LiMgRhH6 (F-43m)

This crystal was derived from NaMgRhH6 (F-43m; itself a constructed crystal) by replacing Na by Li.

Method
We optimised the atoms and lattice with plane-wave r2SCAN in our DFT code, keeping the symmetry. We then ran the hybrid HSE06 (VASP) and RPA@r2SCAN (VASP) on the result. For comparison we relaxed it with PBEsol (our DFT code).

Computing times, on virtual CPUs of a shared AMD EPYC server
Method | k-points | One run
r2SCAN (our DFT code) | 7×7×7 | 17 s on 1 CPU
PBEsol (our DFT code) | 7×7×7 | 11 s on 1 CPU
r2SCAN+SOC (our DFT code) | 7×7×7 | 16 s on 1 CPU
mBEEF (VASP) | 7×7×7 | not given
TPSSh (VASP) | 4×4×4 | not given
HSE06 (VASP) | 4×4×4 | not given
RPA@r2SCAN (VASP) | n/a | not given
HSE06+BSE (VASP) | 7×7×7 | not given
PBEsol+DMFT (w2dynamics) | 16×16×16 | not given
One run is the wall time to compute the 9-atom cell from scratch, at fixed geometry with those k-points, plus any analysis of its bands, orbitals and charges, which differs between methods. The time of a method with +BSE in its name includes its semilocal bands and screening, but not the run whose gap it borrows. The RPA's time for a cell covers about twenty starts of its program, on the primitive cell and several k-meshes, which count as one run. DMFT's k-points and times are for primitive cells, which can have fewer atoms, and one run covers its bands and all the iterations of its loop.

The RPA's numerical error is about 5 meV per atom in a crystal with a clear gap and 15 in one without, or at times three times that, so it doesn't resolve smaller differences.

Properties
Property | Method and value
Band gap (eV) | r2SCAN gives 3.14, HSE06 gives 3.78, PBEsol gives 2.46
Formation energy (eV/atom) | r2SCAN gives −0.410, PBEsol gives −0.417, RPA@r2SCAN gives −0.340
Volume per atom (Å³) | r2SCAN gives 7.90, PBEsol gives 7.72
Mean static permittivity | r2SCAN gives 14.4, PBEsol gives 13.8
Bulk modulus (GPa) | PBEsol gives 59
Harmonic-mean electron mass (m_e) | r2SCAN gives 0.487, PBEsol gives 0.479

In r2SCAN the gap is indirect; the valence edge is mainly H s. Dynamical mean-field theory (PBEsol+DMFT in w2dynamics; U = 4.5 eV and J = 0.67 eV on Rh d) describes the paramagnet at 600 K. Such results depend on U and J, and a gap is typically 0.6 eV off. The paramagnet is an insulator, whose states are 4% Rh d just below the gap and 34% just above. It has a gap of about 2.5 eV and no large unscreened d moment. Excitons were added by the Bethe-Salpeter equation (HSE06+BSE, in VASP), on r2SCAN bands moved rigidly to the gap of HSE06. In tests, such excitons' binding energies lay 10 to 90% above those of published calculations. The ions are held still. In a polar crystal their screening weakens the real binding, at times severalfold if it is well under 1 eV. The equation's k-mesh and limited bands can put its refractive index 5% off, or 10% near the absorption edge. HSE06's gap is often 1 to 3 eV too narrow in a wide-gap crystal, and about 1 eV in a thin film, which puts the excitons too low by as much, and an index up to 15% too high. In HSE06+BSE, the lowest direct exciton's binding energy is 0.88 eV, the lowest bright exciton's energy is 4.10 eV and the mean refractive index at 589 nm is 2.38. The binding energy counts from the smallest direct gap, and that exciton is dark or weak.

Stability
At 0 K, r2SCAN finds it unstable, with imaginary vibration at the zone centre (down to 154i cm⁻¹), though PBEsol finds no imaginary vibration at the zone centre.

Structure
The crystal is cubic (F-43m). Its primitive cell in extended XYZ format, in Å:
9
Lattice="0 3.2874 3.2874 3.2874 0 3.2874 3.2874 3.2874 0" pbc="T T T"
H 3.298 4.931 4.931
H 4.931 4.931 6.564
H 6.564 4.931 4.931
H 4.931 4.931 3.298
H 4.931 3.298 4.931
H 4.931 6.564 4.931
Li 0 0 0
Mg 3.287 3.287 3.287
Rh 4.931 4.931 4.931